Relaxed structures: SrHSBr

Films of SrHSBr with (11-20) faces were cut to different thicknesses. Each has the bulk's composition, and bare surfaces. Indices refer to the conventional cell of the ordered crystal (P63mc). The in-plane lattice was held at the bulk's, and all atoms relaxed.

SrHSBr (P63mc), relaxed in r2SCAN:
{"group": "P6_3mc", "cell": {"a": 4.675, "c": 11.958}, "sites": [["Br", "2b", "1/3", "2/3", 0.3608], ["H", "2a", 0, 0, 0.2115], ["S", "2a", 0, 0, 0.0995], ["Sr", "2b", "1/3", "2/3", 0.9995]]}

SrHSBr (P63mc), relaxed in PBEsol:
{"group": "P6_3mc", "cell": {"a": 4.661, "c": 11.362}, "sites": [["Br", "2b", "1/3", "2/3", 0.3556], ["H", "2a", 0, 0, 0.2173], ["S", "2a", 0, 0, 0.0981], ["Sr", "2b", "1/3", "2/3", 0.0003]]}

The (11-20) surface of SrHSBr (P63mc), 4.7 Å film, relaxed in r2SCAN:
16
Lattice="11.9601 0 0 0 8.0962 0 0 0 15.3302" pbc="T T F"
S 10.736 3.858 6.047
S 4.756 4.238 6.047
H 9.496 3.677 6.534
H 3.516 4.419 6.534
Br 7.737 0.873 6.619
Br 1.757 7.223 6.619
Sr 11.842 1.413 7.158
Sr 5.862 6.683 7.158
Sr 5.862 2.635 8.173
Sr 11.842 5.461 8.173
Br 1.757 3.175 8.711
Br 7.737 4.921 8.711
H 3.516 0.371 8.796
H 9.496 7.725 8.796
S 4.756 0.19 9.283
S 10.736 7.906 9.283

The (11-20) surface of SrHSBr (P63mc), 4.7 Å film, relaxed in PBEsol:
16
Lattice="11.3633 0 0 0 8.0732 0 0 0 15.3302" pbc="T T F"
S 10.253 3.758 5.972
S 4.571 4.315 5.972
H 8.956 3.629 6.355
H 3.275 4.444 6.355
Br 7.445 0.913 6.741
Br 1.763 7.16 6.741
Sr 11.171 1.32 7.185
Sr 5.49 6.754 7.185
Sr 5.49 2.717 8.145
Sr 11.171 5.356 8.145
Br 1.763 3.124 8.589
Br 7.445 4.949 8.589
H 3.275 0.408 8.975
H 8.956 7.665 8.975
S 4.571 0.279 9.358
S 10.253 7.795 9.358

The (11-20) surface of SrHSBr (P63mc), 7.0 Å film, relaxed in r2SCAN:
24
Lattice="11.9601 0 0 0 8.0962 0 0 0 17.6603" pbc="T T F"
H 3.791 3.837 6.332
H 9.771 4.259 6.332
S 11.066 3.931 6.444
S 5.086 4.165 6.444
Br 7.884 0.965 6.559
Sr 11.226 1.058 6.646
Sr 5.246 7.039 6.646
Br 1.904 7.131 6.559
S 4.637 0.677 8.83
H 3.326 0.989 8.83
Br 1.2 2.152 8.83
Sr 6.457 2.942 8.83
Sr 0.476 5.154 8.83
Br 7.18 5.944 8.83
H 9.307 7.107 8.83
S 10.617 7.419 8.83
Sr 11.226 1.058 11.015
Sr 5.246 7.039 11.015
Br 7.884 0.965 11.102
Br 1.904 7.131 11.102
S 11.066 3.931 11.216
S 5.086 4.165 11.216
H 3.791 3.837 11.328
H 9.771 4.259 11.328

The (11-20) surface of SrHSBr (P63mc), 7.0 Å film, relaxed in PBEsol:
24
Lattice="11.3633 0 0 0 8.0732 0 0 0 17.6603" pbc="T T F"
H 3.513 3.866 6.436
H 9.195 4.208 6.436
Br 7.512 0.949 6.535
S 10.521 3.936 6.456
S 4.84 4.138 6.456
Br 1.83 7.124 6.535
Sr 10.688 1.077 6.65
Sr 5.007 6.996 6.65
S 4.447 0.62 8.83
H 3.126 0.984 8.83
Br 1.202 2.166 8.83
Sr 6.14 2.928 8.83
Sr 0.459 5.145 8.83
Br 6.883 5.907 8.83
H 8.808 7.089 8.83
S 10.129 7.453 8.83
Sr 10.688 1.077 11.01
Sr 5.007 6.996 11.01
Br 7.512 0.949 11.125
Br 1.83 7.124 11.125
H 3.513 3.866 11.224
S 10.521 3.936 11.204
S 4.84 4.138 11.204
H 9.195 4.208 11.224

The (11-20) surface of SrHSBr (P63mc), 9.3 Å film, relaxed in r2SCAN:
32
Lattice="11.9601 0 0 0 8.0962 0 0 0 19.9905" pbc="T T F"
S 10.874 3.986 6.23
S 4.894 4.11 6.23
Br 7.779 0.889 6.729
H 9.637 3.869 6.74
H 3.656 4.227 6.74
Br 1.799 7.207 6.729
Sr 11.577 1.276 6.984
Sr 5.597 6.82 6.984
Sr 6.113 2.781 8.562
Sr 0.133 5.315 8.562
Br 1.615 2.592 8.878
Br 7.595 5.505 8.878
H 3.394 0.131 9.07
H 9.374 7.965 9.07
S 4.714 0.258 9.269
S 10.694 7.839 9.269
S 10.694 3.79 10.722
S 4.714 4.306 10.722
H 9.374 3.917 10.921
H 3.394 4.179 10.921
Br 7.595 1.457 11.112
Br 1.615 6.64 11.112
Sr 0.133 1.267 11.429
Sr 6.113 6.829 11.429
Sr 5.597 2.772 13.007
Sr 11.577 5.324 13.007
H 3.656 0.179 13.251
Br 1.799 3.159 13.262
Br 7.779 4.937 13.262
H 9.637 7.917 13.251
S 4.894 0.062 13.761
S 10.874 8.035 13.761

The (11-20) surface of SrHSBr (P63mc), 9.3 Å film, relaxed in PBEsol:
32
Lattice="11.3633 0 0 0 8.0732 0 0 0 19.9905" pbc="T T F"
S 10.348 3.961 6.257
S 4.666 4.112 6.257
Br 7.506 0.795 6.826
H 3.417 4.04 6.785
H 9.098 4.034 6.785
Br 1.825 7.278 6.826
Sr 10.827 1.27 7.155
Sr 5.146 6.803 7.155
Sr 5.882 2.787 8.537
Sr 0.2 5.286 8.537
Br 1.588 2.569 8.871
Br 7.27 5.504 8.871
H 3.184 0.175 9.11
H 8.865 7.898 9.11
S 4.489 0.371 9.435
S 10.171 7.703 9.435
S 10.171 3.666 10.555
S 4.489 4.407 10.555
H 8.865 3.862 10.881
H 3.184 4.211 10.881
Br 7.27 1.468 11.12
Br 1.588 6.605 11.12
Sr 0.2 1.249 11.453
Sr 5.882 6.824 11.453
Sr 5.146 2.767 12.836
Sr 10.827 5.307 12.836
H 3.417 0.003 13.206
Br 1.825 3.242 13.164
Br 7.506 4.831 13.164
H 9.098 8.07 13.206
S 4.666 0.075 13.734
S 10.348 7.998 13.734

The (11-20) surface of SrHSBr (P63mc), 11.7 Å film, relaxed in r2SCAN:
40
Lattice="11.9601 0 0 0 8.0962 0 0 0 22.3207" pbc="T T F"
S 10.751 3.891 6.283
S 4.771 4.206 6.283
H 9.614 3.298 6.699
H 3.634 4.798 6.699
Br 7.489 1.243 6.781
Sr 0.218 1.442 6.814
Sr 6.198 6.655 6.814
Br 1.509 6.853 6.781
Sr 5.532 2.713 8.726
Sr 11.512 5.383 8.726
S 10.711 0.169 8.947
H 9.46 0.657 8.929
Br 1.874 2.88 8.862
Br 7.854 5.216 8.862
H 3.48 7.439 8.929
S 4.731 7.927 8.947
Sr 0.371 1.342 11.16
Br 7.344 1.587 11.16
H 9.488 3.4 11.16
S 10.757 3.84 11.16
S 4.777 4.256 11.16
H 3.508 4.696 11.16
Br 1.364 6.51 11.16
Sr 6.351 6.754 11.16
S 10.711 0.169 13.373
H 9.46 0.657 13.391
H 3.48 7.439 13.391
S 4.731 7.927 13.373
Br 1.874 2.88 13.459
Br 7.854 5.216 13.459
Sr 5.532 2.713 13.595
Sr 11.512 5.383 13.595
Br 7.489 1.243 15.54
Sr 0.218 1.442 15.507
Sr 6.198 6.655 15.507
Br 1.509 6.853 15.54
H 9.614 3.298 15.621
H 3.634 4.798 15.621
S 10.751 3.891 16.038
S 4.771 4.206 16.038

The (11-20) surface of SrHSBr (P63mc), 11.7 Å film, relaxed in PBEsol:
40
Lattice="11.3633 0 0 0 8.0732 0 0 0 22.3207" pbc="T T F"
S 10.271 3.862 6.264
S 4.59 4.211 6.264
H 9.072 3.305 6.594
H 3.39 4.768 6.594
Br 7.218 1.253 6.869
Sr 0.116 1.355 6.881
Sr 5.798 6.718 6.881
Br 1.536 6.82 6.869
Sr 5.201 2.763 8.74
Sr 10.883 5.31 8.74
Br 1.842 2.837 8.813
Br 7.524 5.236 8.813
H 8.921 0.618 8.878
H 3.239 7.456 8.878
S 10.165 0.097 9.067
S 4.484 7.976 9.067
Sr 0.478 1.31 11.16
Br 6.975 1.661 11.16
H 9 3.187 11.16
S 10.243 3.751 11.16
S 4.562 4.322 11.16
H 3.318 4.886 11.16
Br 1.293 6.412 11.16
Sr 6.159 6.763 11.16
S 10.165 0.097 13.254
S 4.484 7.976 13.254
H 8.921 0.618 13.443
H 3.239 7.456 13.443
Br 1.842 2.837 13.508
Br 7.524 5.236 13.508
Sr 5.201 2.763 13.58
Sr 10.883 5.31 13.58
Sr 0.116 1.355 15.44
Sr 5.798 6.718 15.44
Br 7.218 1.253 15.451
Br 1.536 6.82 15.451
H 9.072 3.305 15.727
H 3.39 4.768 15.727
S 10.271 3.862 16.057
S 4.59 4.211 16.057
